Relaxed structures: F-43m BeTe(110) on Pnnm RuAs2(001)

3 cells of BeTe(110) on 2 of RuAs2(001), with [001] along [100]; the film is strained by +3.4% and −3.9% in the plane and +0.9% along its normal. The learned potential PET-MAD placed the film on the substrate, for up to three pairs of terminations. DFT then relaxed up to 6 Å on each side of the interface, with the rest of the substrate held and the rest of the film rigid, and the same atoms of each slab alone.

The interface (60 As, 30 Be, 30 Ru and 30 Te atoms), relaxed in r2SCAN+rVV10:
150
Lattice="5.4274 0 0 0 12.3855 0 0 0 56" pbc="T T F"
As 0.889 2.238 7.43
As 4.548 3.947 7.435
As 0.889 8.431 7.43
As 4.548 10.14 7.435
Ru 5.427 -0.001 7.546
Ru 5.427 6.192 7.546
As 3.645 0.828 8.848
As 1.792 5.37 8.844
As 3.645 7.021 8.848
As 1.792 11.563 8.844
Ru 2.716 3.097 8.894
Ru 2.716 9.289 8.894
Ru 0.002 0 10.39
As 0.922 2.262 10.37
As 4.51 3.929 10.372
Ru 0.002 6.193 10.39
As 0.922 8.454 10.37
As 4.51 10.122 10.372
As 3.645 0.828 11.861
Ru 2.714 3.097 11.857
As 1.788 5.369 11.86
As 3.645 7.021 11.861
Ru 2.714 9.289 11.857
As 1.788 11.562 11.86
Ru 0 0 13.357
As 0.925 2.269 13.357
As 4.502 3.923 13.357
Ru 0 6.193 13.357
As 0.925 8.462 13.357
As 4.502 10.116 13.357
As 3.639 0.827 14.853
Ru 2.714 3.096 14.853
As 1.789 5.366 14.853
As 3.639 7.02 14.853
Ru 2.714 9.289 14.853
As 1.789 11.559 14.853
Ru 0 0 16.349
As 0.925 2.269 16.349
As 4.502 3.923 16.349
Ru 0 6.193 16.349
As 0.925 8.462 16.349
As 4.502 10.116 16.349
As 3.639 0.827 17.845
Ru 2.714 3.096 17.845
As 1.789 5.366 17.845
As 3.639 7.02 17.845
Ru 2.714 9.289 17.845
As 1.789 11.559 17.845
Ru 0 0 19.341
As 0.925 2.269 19.341
As 4.502 3.923 19.341
Ru 0 6.193 19.341
As 0.925 8.462 19.341
As 4.502 10.116 19.341
As 3.639 0.827 20.837
Ru 2.714 3.096 20.837
As 1.789 5.366 20.837
As 3.639 7.02 20.837
Ru 2.714 9.289 20.837
As 1.789 11.559 20.837
Ru 0 0 22.332
As 0.925 2.269 22.332
As 4.502 3.923 22.332
Ru 0 6.193 22.332
As 0.925 8.462 22.332
As 4.502 10.116 22.332
Ru 2.716 3.091 23.824
As 1.788 5.359 23.831
As 3.634 7.016 23.824
Ru 2.706 9.29 23.81
As 1.785 11.571 23.848
As 3.647 0.822 23.863
As 0.898 8.465 25.244
As 0.936 2.262 25.331
As 4.51 3.911 25.315
Ru 5.426 6.191 25.303
As 4.494 10.137 25.31
Ru 0.002 12.382 25.328
Ru 2.727 9.289 26.723
Ru 2.715 3.105 26.764
As 3.674 7.018 26.841
As 1.785 5.355 26.854
As 1.782 11.555 26.862
As 3.659 0.821 27.002
As 0.865 8.529 28.017
As 4.503 4.015 28.279
Ru 0.094 6.242 28.269
Ru 0.009 12.312 28.327
As 0.857 2.23 28.356
As 4.408 10.054 28.447
Be 3.722 0.495 30.121
Be 3.195 9.201 30.127
Te 2.035 6.755 30.211
Be 3.53 4.755 30.286
Te 1.79 11.305 30.267
Te 2.275 2.659 30.532
Te 4.681 8.977 32.206
Te 4.821 4.808 32.328
Be 0.668 6.912 32.28
Te 4.757 0.696 32.374
Be 0.715 2.706 32.407
Be 0.635 11.046 32.368
Be 3.396 4.842 34.325
Te 2.043 6.908 34.302
Be 3.41 8.955 34.301
Te 2.048 11.002 34.335
Be 3.369 0.692 34.351
Te 2.071 2.771 34.385
Te 4.763 0.702 36.34
Be 0.676 2.764 36.342
Te 4.763 4.831 36.34
Be 0.676 6.893 36.342
Te 4.763 8.959 36.34
Be 0.676 11.021 36.342
Be 3.39 0.7 38.356
Te 2.049 2.766 38.355
Be 3.39 4.829 38.356
Te 2.049 6.895 38.355
Be 3.39 8.957 38.356
Te 2.049 11.023 38.355
Te 4.763 0.702 40.369
Be 0.676 2.764 40.37
Te 4.763 4.831 40.369
Be 0.676 6.893 40.37
Te 4.763 8.959 40.369
Be 0.676 11.021 40.37
Be 3.39 0.7 42.384
Te 2.049 2.766 42.383
Be 3.39 4.829 42.384
Te 2.049 6.895 42.383
Be 3.39 8.957 42.384
Te 2.049 11.023 42.383
Te 4.751 0.703 44.402
Be 0.662 2.767 44.367
Te 4.751 4.831 44.402
Be 0.662 6.895 44.367
Te 4.751 8.96 44.402
Be 0.662 11.024 44.367
Te 2.04 2.769 46.379
Te 2.04 6.897 46.379
Te 2.04 11.026 46.379
Be 3.397 0.705 46.467
Be 3.397 4.834 46.467
Be 3.397 8.962 46.467
Be 0.261 2.767 47.951
Be 0.261 6.895 47.951
Be 0.261 11.024 47.951
Te 4.631 0.702 48.576
Te 4.631 4.83 48.576
Te 4.631 8.959 48.576

The strained slab of F-43m BeTe(110) alone (30 Be and 30 Te atoms), relaxed in r2SCAN+rVV10:
60
Lattice="5.4274 0 0 0 12.3855 0 0 0 32" pbc="T T F"
Te 1.915 2.759 6.787
Te 1.917 6.888 6.787
Te 1.915 11.017 6.787
Be 2.972 0.695 7.41
Be 2.972 4.823 7.411
Be 2.972 8.954 7.411
Be 0.681 2.761 8.895
Be 0.679 6.891 8.893
Be 0.681 11.018 8.894
Te 4.752 0.696 8.982
Te 4.752 4.825 8.982
Te 4.751 8.956 8.981
Be 3.373 0.695 10.994
Te 2.035 2.76 10.96
Be 3.373 4.825 10.994
Te 2.031 6.888 10.958
Be 3.373 8.952 10.993
Te 2.034 11.017 10.958
Te 4.76 0.695 12.977
Be 0.673 2.757 12.979
Te 4.76 4.823 12.977
Be 0.673 6.885 12.979
Te 4.76 8.952 12.977
Be 0.673 11.014 12.979
Be 3.387 0.693 14.993
Te 2.046 2.759 14.992
Be 3.387 4.821 14.993
Te 2.046 6.887 14.992
Be 3.387 8.95 14.993
Te 2.046 11.016 14.992
Te 4.76 0.695 17.006
Be 0.673 2.757 17.007
Te 4.76 4.823 17.006
Be 0.673 6.885 17.007
Te 4.76 8.952 17.006
Be 0.673 11.014 17.007
Be 3.387 0.693 19.021
Te 2.046 2.759 19.02
Be 3.387 4.821 19.021
Te 2.046 6.887 19.02
Be 3.387 8.95 19.021
Te 2.046 11.016 19.02
Te 4.748 0.695 21.039
Be 0.659 2.759 21.004
Te 4.748 4.824 21.039
Be 0.659 6.888 21.004
Te 4.748 8.952 21.039
Be 0.659 11.016 21.004
Te 2.037 2.761 23.016
Te 2.037 6.89 23.016
Te 2.037 11.018 23.016
Be 3.394 0.698 23.104
Be 3.394 4.826 23.104
Be 3.394 8.955 23.104
Be 0.258 2.759 24.588
Be 0.258 6.888 24.588
Be 0.258 11.016 24.588
Te 4.628 0.694 25.213
Te 4.628 4.823 25.213
Te 4.628 8.951 25.213
